Relaxed surfaces of Sn2PAs3 (Imm2)

Miller indices refer to the conventional cell with roughly a = 7.8 Å, b = 7.8 Å, c = 11.0 Å. A slab's termination, or an adsorbate's site, needn't be the most stable one. Unless it was free, the lattice is the bulk crystal's, which may come from another functional.

A (001) slab (18 As, 6 P and 12 Sn atoms), relaxed in r2SCAN with the first 12 atoms held:
36
Lattice="7.8518 0 0 0 7.8736 0 0 0 28.0148" pbc="T T F"
As 3.926 2.709 12.392
As 3.926 5.165 12.392
P 0 1.105 12.53
P 0 6.769 12.53
Sn 1.944 1.945 13.996
Sn 5.908 1.945 13.996
Sn 1.944 5.928 13.996
Sn 5.908 5.928 13.996
As 2.706 0 15.623
As 5.145 0 15.623
As 1.221 3.937 15.584
As 6.631 3.937 15.584
As 0 1.226 7.125
As 0 6.648 7.125
P 3.926 2.834 7.293
P 3.926 5.039 7.293
Sn 1.975 1.989 8.755
Sn 5.877 1.989 8.755
Sn 1.975 5.885 8.755
Sn 5.877 5.885 8.755
As 2.706 0 10.338
As 5.146 0 10.338
As 1.217 3.937 10.378
As 6.635 3.937 10.378
As 0 1.226 17.635
As 0 6.647 17.635
P 3.926 2.832 17.778
P 3.926 5.042 17.778
Sn 1.981 1.992 19.235
Sn 5.87 1.992 19.235
Sn 1.981 5.882 19.235
Sn 5.87 5.882 19.235
As 2.706 0 20.837
As 5.146 0 20.837
As 1.221 3.937 20.879
As 6.63 3.937 20.879

A (103) slab (24 As, 8 P and 16 Sn atoms), relaxed in r2SCAN with the first 18 atoms held:
48
Lattice="7.8518 0 0 -3.9259 12.9253 0 0 0 27.9307" pbc="T T F"
P 3.926 7.336 12.015
Sn 1.982 3.954 12.115
Sn 5.87 3.954 12.115
As 0 8.858 12.54
As 2.705 1.489 12.757
As 5.146 1.489 12.757
As 0 11.102 13.538
Sn -1.982 7.509 13.696
Sn 1.982 7.509 13.696
P 3.926 12.511 14.317
As -1.219 5.07 14.393
As 1.219 5.07 14.393
P 0 1.605 15.214
Sn -1.982 11.148 15.314
Sn 1.982 11.148 15.314
As 3.926 3.127 15.739
As 2.705 8.683 15.956
As 5.146 8.683 15.956
As 3.926 9.915 7.112
P 0 11.133 7.902
Sn -2.004 9.799 8.814
Sn 2.004 9.799 8.814
P 3.926 0.189 8.857
As 0 1.623 9.346
As -1.118 7.293 9.253
As 1.118 7.293 9.253
As 0 3.885 10.32
Sn 1.969 0.271 10.521
Sn 5.883 0.271 10.521
P 3.926 5.317 11.117
As -2.71 10.749 11.222
As 2.71 10.749 11.222
As 3.926 5.379 16.654
Sn 1.926 1.8 16.897
Sn 5.926 1.8 16.897
P 0 6.66 17.252
As -1.231 12.282 17.6
As 1.231 12.282 17.6
P 0 8.779 17.805
Sn 1.944 5.437 18.402
Sn 5.908 5.437 18.402
As 3.926 10.89 19.09
As 1.219 2.996 19.17
As 6.633 2.996 19.17
Sn -2.104 9.105 19.273
Sn 2.104 9.105 19.273
As 2.703 6.851 20.519
As 5.149 6.851 20.519

A (103) slab (24 As, 8 P and 16 Sn atoms), relaxed in r2SCAN with the first 18 atoms held:
48
Lattice="7.8518 0 0 -3.9259 12.9253 0 0 0 27.9307" pbc="T T F"
P 3.926 7.336 12.015
Sn 1.982 3.954 12.115
Sn 5.87 3.954 12.115
As 0 8.858 12.54
As 2.705 1.489 12.757
As 5.146 1.489 12.757
As 0 11.102 13.538
Sn -1.982 7.509 13.696
Sn 1.982 7.509 13.696
P 3.926 12.511 14.317
As -1.219 5.07 14.393
As 1.219 5.07 14.393
P 0 1.605 15.214
Sn -1.982 11.148 15.314
Sn 1.982 11.148 15.314
As 3.926 3.127 15.739
As 2.705 8.683 15.956
As 5.146 8.683 15.956
As 3.926 9.939 7.088
P 0 11.164 7.882
Sn -2.004 9.824 8.789
Sn 2.004 9.824 8.789
P 3.926 0.212 8.853
As -1.116 7.314 9.221
As 1.116 7.314 9.221
As 0 1.627 9.341
As 0 3.883 10.322
Sn 1.97 0.278 10.519
Sn 5.882 0.278 10.519
P 3.926 5.317 11.118
As -2.71 10.752 11.204
As 2.71 10.752 11.204
As 3.926 5.374 16.683
Sn 1.929 1.794 16.895
Sn 5.922 1.794 16.895
P 0 6.673 17.307
As -1.229 12.277 17.603
As 1.229 12.277 17.603
P 0 8.774 17.916
Sn 1.942 5.423 18.434
Sn 5.909 5.423 18.434
As 3.926 10.801 19.144
As 1.219 2.974 19.174
As 6.633 2.974 19.174
Sn -2.081 9.057 19.43
Sn 2.081 9.057 19.43
As 2.7 6.771 20.596
As 5.151 6.771 20.596

A (013) slab (24 As, 8 P and 16 Sn atoms), relaxed in r2SCAN with the first 18 atoms held:
48
Lattice="7.8736 0 0 3.9368 12.8954 0 0 0 27.8904" pbc="T T F"
P 5.042 12.298 12.063
P 10.705 12.298 12.063
As 3.937 6.703 12.152
Sn 1.945 1.775 12.61
Sn 5.928 1.775 12.61
As 7.874 5.362 12.793
As 6.646 8.656 13.535
As 9.102 8.656 13.535
As 7.874 3.134 13.786
Sn 5.882 11.12 14.193
Sn 9.865 11.12 14.193
As 3.937 1.761 14.355
P 2.832 5.127 15.261
P 5.042 5.127 15.261
As 7.874 12.427 15.349
Sn 5.882 7.499 15.808
Sn 9.865 7.499 15.808
As 3.937 11.086 15.99
As 5.163 10.352 7.383
As 10.584 10.352 7.383
Sn 5.718 12.635 8.588
Sn 10.029 12.635 8.588
As 7.874 1.546 8.759
P 6.773 6.597 8.858
P 8.975 6.597 8.858
Sn 5.931 8.945 9.514
Sn 9.817 8.945 9.514
As 7.874 12.512 10.135
As 2.7 2.951 10.329
As 5.174 2.951 10.329
As 7.874 10.183 10.811
Sn 1.931 5.41 10.999
Sn 5.943 5.41 10.999
As 3.937 8.942 11.232
As 1.222 1.472 16.756
As 6.651 1.472 16.756
As 3.937 8.852 17.002
Sn 1.992 3.936 17.388
Sn 5.882 3.936 17.388
As 7.874 7.483 17.565
As 7.874 5.243 18.545
P 6.869 11.008 18.582
P 8.878 11.008 18.582
Sn 1.925 0.466 19.147
Sn 5.949 0.466 19.147
As 3.937 3.993 19.187
As 3.937 1.805 20.266
As 7.874 0.316 20.83

A (013) slab (24 As, 8 P and 16 Sn atoms), relaxed in r2SCAN with the first 18 atoms held:
48
Lattice="7.8736 0 0 3.9368 12.8954 0 0 0 27.8904" pbc="T T F"
P 5.042 12.298 12.063
P 10.705 12.298 12.063
As 3.937 6.703 12.152
Sn 1.945 1.775 12.61
Sn 5.928 1.775 12.61
As 7.874 5.362 12.793
As 6.646 8.656 13.535
As 9.102 8.656 13.535
As 7.874 3.134 13.786
Sn 5.882 11.12 14.193
Sn 9.865 11.12 14.193
As 3.937 1.761 14.355
P 2.832 5.127 15.261
P 5.042 5.127 15.261
As 7.874 12.427 15.349
Sn 5.882 7.499 15.808
Sn 9.865 7.499 15.808
As 3.937 11.086 15.99
As 5.165 10.204 7.273
As 10.582 10.204 7.273
Sn 5.744 12.545 8.332
Sn 10.003 12.545 8.332
As 7.874 1.405 8.632
P 6.773 6.569 8.863
P 8.974 6.569 8.863
Sn 5.936 8.926 9.485
Sn 9.811 8.926 9.485
As 7.874 12.515 9.924
As 2.704 2.938 10.324
As 5.169 2.938 10.324
As 7.874 10.227 10.738
Sn 1.937 5.397 11.004
Sn 5.936 5.397 11.004
As 3.937 8.937 11.204
As 1.223 1.476 16.775
As 6.651 1.476 16.775
As 3.937 8.852 17
Sn 1.992 3.945 17.392
Sn 5.882 3.945 17.392
As 7.874 7.491 17.563
As 7.874 5.254 18.547
P 6.871 11.038 18.611
P 8.876 11.038 18.611
Sn 1.924 0.502 19.178
Sn 5.95 0.502 19.178
As 3.937 4.021 19.19
As 3.937 1.844 20.291
As 7.874 0.365 20.86
